Relaxed structures from a DFT study of the reaction H2S(g) → SH* + H* (dissociative adsorption) at two bonded surface atoms (bare Si and bare Si) on otherwise H-covered Si(110)

They can include metastable forms and reference structures, such as a clean host or a free molecule. Learned potentials proposed many of the starting structures, and made any amorphous part.

A slab (H24SSi60), relaxed in r2SCAN+rVV10 with the first 24 atoms held:
85
Lattice="11.5311 0 0 0 10.8716 0 0 0 25" pbc="T T F"
H 0 0.499 6
H 3.844 0.499 6
H 7.687 0.499 6
H 1.922 3.578 6
H 5.766 3.578 6
H 9.609 3.578 6
H 0 5.934 6
H 3.844 5.934 6
H 7.687 5.934 6
H 1.922 9.014 6
H 5.766 9.014 6
H 9.609 9.014 6
Si 0 1.359 7.217
Si 3.844 1.359 7.217
Si 7.687 1.359 7.217
Si 1.922 2.718 7.217
Si 5.766 2.718 7.217
Si 9.609 2.718 7.217
Si 0 6.795 7.217
Si 3.844 6.795 7.217
Si 7.687 6.795 7.217
Si 1.922 8.154 7.217
Si 5.766 8.154 7.217
Si 9.609 8.154 7.217
Si 0.001 0 9.13
Si 3.843 0.004 9.136
Si 1.923 4.075 9.13
Si 5.764 4.08 9.128
Si 9.61 4.079 9.129
Si 0.003 5.434 9.13
Si 3.841 5.435 9.129
Si 7.687 5.435 9.13
Si 1.924 9.515 9.129
Si 5.761 9.514 9.129
Si 9.609 9.514 9.128
Si 7.685 10.869 9.127
Si 0.005 1.363 11.046
Si 7.684 1.361 11.043
Si 1.93 2.718 11.048
Si 5.754 2.712 11.041
Si 9.61 2.714 11.043
Si 0.006 6.792 11.049
Si 3.838 6.799 11.045
Si 7.682 6.8 11.047
Si 9.614 8.147 11.042
Si 3.839 1.342 11.073
Si 1.921 8.164 11.054
Si 5.758 8.157 11.051
Si 9.627 9.517 12.949
Si 7.687 10.842 12.94
Si 0.008 0.016 12.973
Si 1.919 4.047 12.986
Si 5.754 4.087 12.963
Si 9.613 4.075 12.961
Si 0.01 5.426 12.966
Si 3.822 5.431 12.961
Si 7.691 5.427 12.962
Si 1.94 9.542 12.963
Si 5.736 9.525 12.963
Si 3.845 0.061 13.051
Si 5.626 2.474 14.672
Si 7.684 1.343 14.84
Si 3.824 6.837 14.848
Si 7.699 6.839 14.839
Si 0.025 1.389 14.885
Si 2.022 2.643 14.87
Si 9.604 2.704 14.866
Si 0.004 6.801 14.869
Si 1.902 8.175 14.872
Si 5.762 8.159 14.879
Si 9.629 8.162 14.863
Si 3.804 1.106 15.179
H 7.641 0.493 16.07
H 11.52 0.499 16.087
H 1.964 3.56 16.06
H 9.554 3.581 16.081
H 0 5.943 16.094
H 3.788 5.977 16.086
H 7.735 5.983 16.082
H 1.904 9.018 16.105
H 5.777 9.004 16.11
H 9.609 9.027 16.083
H 6.671 4.639 16.377
H 4.72 4.511 16.501
S 5.768 3.664 16.692

A slab (H24SSi60), relaxed in r2SCAN+rVV10 with the first 24 atoms held:
85
Lattice="11.5311 0 0 0 10.8716 0 0 0 25" pbc="T T F"
H 0 0.499 6
H 3.844 0.499 6
H 7.687 0.499 6
H 1.922 3.578 6
H 5.766 3.578 6
H 9.609 3.578 6
H 0 5.934 6
H 3.844 5.934 6
H 7.687 5.934 6
H 1.922 9.014 6
H 5.766 9.014 6
H 9.609 9.014 6
Si 0 1.359 7.217
Si 3.844 1.359 7.217
Si 7.687 1.359 7.217
Si 1.922 2.718 7.217
Si 5.766 2.718 7.217
Si 9.609 2.718 7.217
Si 0 6.795 7.217
Si 3.844 6.795 7.217
Si 7.687 6.795 7.217
Si 1.922 8.154 7.217
Si 5.766 8.154 7.217
Si 9.609 8.154 7.217
Si 7.687 0.003 9.13
Si 1.923 4.079 9.128
Si 5.765 4.072 9.136
Si 9.608 4.077 9.13
Si 3.847 5.434 9.129
Si 7.685 5.433 9.129
Si 11.53 5.434 9.128
Si 1.922 9.514 9.13
Si 5.768 9.515 9.129
Si 9.606 9.515 9.129
Si -0.001 10.869 9.129
Si 3.844 10.87 9.13
Si 3.853 1.366 11.046
Si 7.68 1.359 11.048
Si 11.529 1.362 11.044
Si 1.923 2.717 11.045
Si 9.605 2.715 11.048
Si 3.848 6.791 11.05
Si 11.524 6.8 11.042
Si 1.924 8.148 11.045
Si 5.768 8.149 11.043
Si 9.603 8.156 11.048
Si 5.77 2.734 11.074
Si 7.687 6.786 11.052
Si 1.919 4.108 12.942
Si 7.688 0.027 12.984
Si 11.525 0 12.961
Si 5.765 4.023 13.047
Si 9.604 4.065 12.973
Si 3.87 5.424 12.963
Si 7.672 5.41 12.961
Si 11.514 5.439 12.956
Si 1.911 9.513 12.962
Si 5.784 9.516 12.958
Si 9.598 9.521 12.965
Si 3.845 10.851 12.962
Si 3.971 1.592 14.669
Si 1.918 2.728 14.838
Si 5.785 8.103 14.839
Si 7.589 1.431 14.867
Si 11.529 1.369 14.867
Si 9.582 2.69 14.882
Si 3.84 6.791 14.875
Si 7.712 6.774 14.872
Si 11.523 6.798 14.871
Si 1.918 8.133 14.86
Si 9.609 8.15 14.872
Si 5.796 2.956 15.164
H 0.042 0.497 16.083
H 7.645 0.518 16.061
H 1.967 3.576 16.07
H 9.614 3.577 16.087
H 0 5.927 16.087
H 3.837 5.944 16.105
H 7.703 5.928 16.103
H 1.911 9.006 16.078
H 5.819 8.969 16.077
H 9.603 9.012 16.094
H 4.75 10.235 16.408
S 3.803 0.311 16.679
H 4.688 1.113 17.32

A slab (H24SSi60), relaxed in r2SCAN+rVV10 with the first 24 atoms held:
85
Lattice="11.5311 0 0 0 10.8716 0 0 0 25" pbc="T T F"
H 0 0.499 6
H 3.844 0.499 6
H 7.687 0.499 6
H 1.922 3.578 6
H 5.766 3.578 6
H 9.609 3.578 6
H 0 5.934 6
H 3.844 5.934 6
H 7.687 5.934 6
H 1.922 9.014 6
H 5.766 9.014 6
H 9.609 9.014 6
Si 0 1.359 7.217
Si 3.844 1.359 7.217
Si 7.687 1.359 7.217
Si 1.922 2.718 7.217
Si 5.766 2.718 7.217
Si 9.609 2.718 7.217
Si 0 6.795 7.217
Si 3.844 6.795 7.217
Si 7.687 6.795 7.217
Si 1.922 8.154 7.217
Si 5.766 8.154 7.217
Si 9.609 8.154 7.217
Si 7.686 0.004 9.13
Si 1.924 4.08 9.125
Si 5.766 4.071 9.138
Si 9.608 4.077 9.13
Si 3.849 5.434 9.129
Si 7.685 5.433 9.129
Si 11.53 5.434 9.128
Si 1.923 9.513 9.13
Si 5.769 9.514 9.129
Si 9.604 9.515 9.13
Si 3.845 10.869 9.13
Si 11.53 10.868 9.129
Si 3.854 1.365 11.046
Si 11.53 1.363 11.043
Si 1.924 2.718 11.04
Si 9.604 2.715 11.048
Si 11.522 6.806 11.037
Si 1.926 8.146 11.044
Si 5.772 8.151 11.045
Si 9.599 8.157 11.049
Si 7.68 1.359 11.051
Si 5.77 2.733 11.076
Si 3.853 6.792 11.05
Si 7.686 6.78 11.056
Si 1.916 4.127 12.923
Si 11.508 5.446 12.949
Si 7.688 0.028 12.988
Si 9.603 4.065 12.973
Si 3.874 5.43 12.966
Si 7.667 5.406 12.972
Si 1.917 9.512 12.961
Si 5.791 9.507 12.967
Si 9.598 9.521 12.968
Si 3.856 10.844 12.96
Si 11.529 10.868 12.957
Si 5.759 4.014 13.055
Si 3.971 1.603 14.646
Si 1.926 2.748 14.808
Si 0.013 1.378 14.853
Si 7.598 1.427 14.877
Si 9.589 2.691 14.886
Si 3.85 6.797 14.879
Si 7.699 6.779 14.875
Si 11.52 6.799 14.866
Si 1.919 8.126 14.854
Si 5.783 8.125 14.87
Si 9.603 8.147 14.872
Si 5.8 2.951 15.184
H 0.085 0.512 16.08
H 7.666 0.516 16.068
H 1.987 3.572 16.059
H 9.632 3.577 16.091
H 0.001 5.923 16.079
H 3.829 5.943 16.105
H 7.708 5.931 16.105
H 1.897 8.996 16.078
H 5.807 8.994 16.088
H 9.605 9.011 16.093
S 3.807 0.339 16.682
H 2.465 0.295 16.831
H 3.947 1.445 17.446
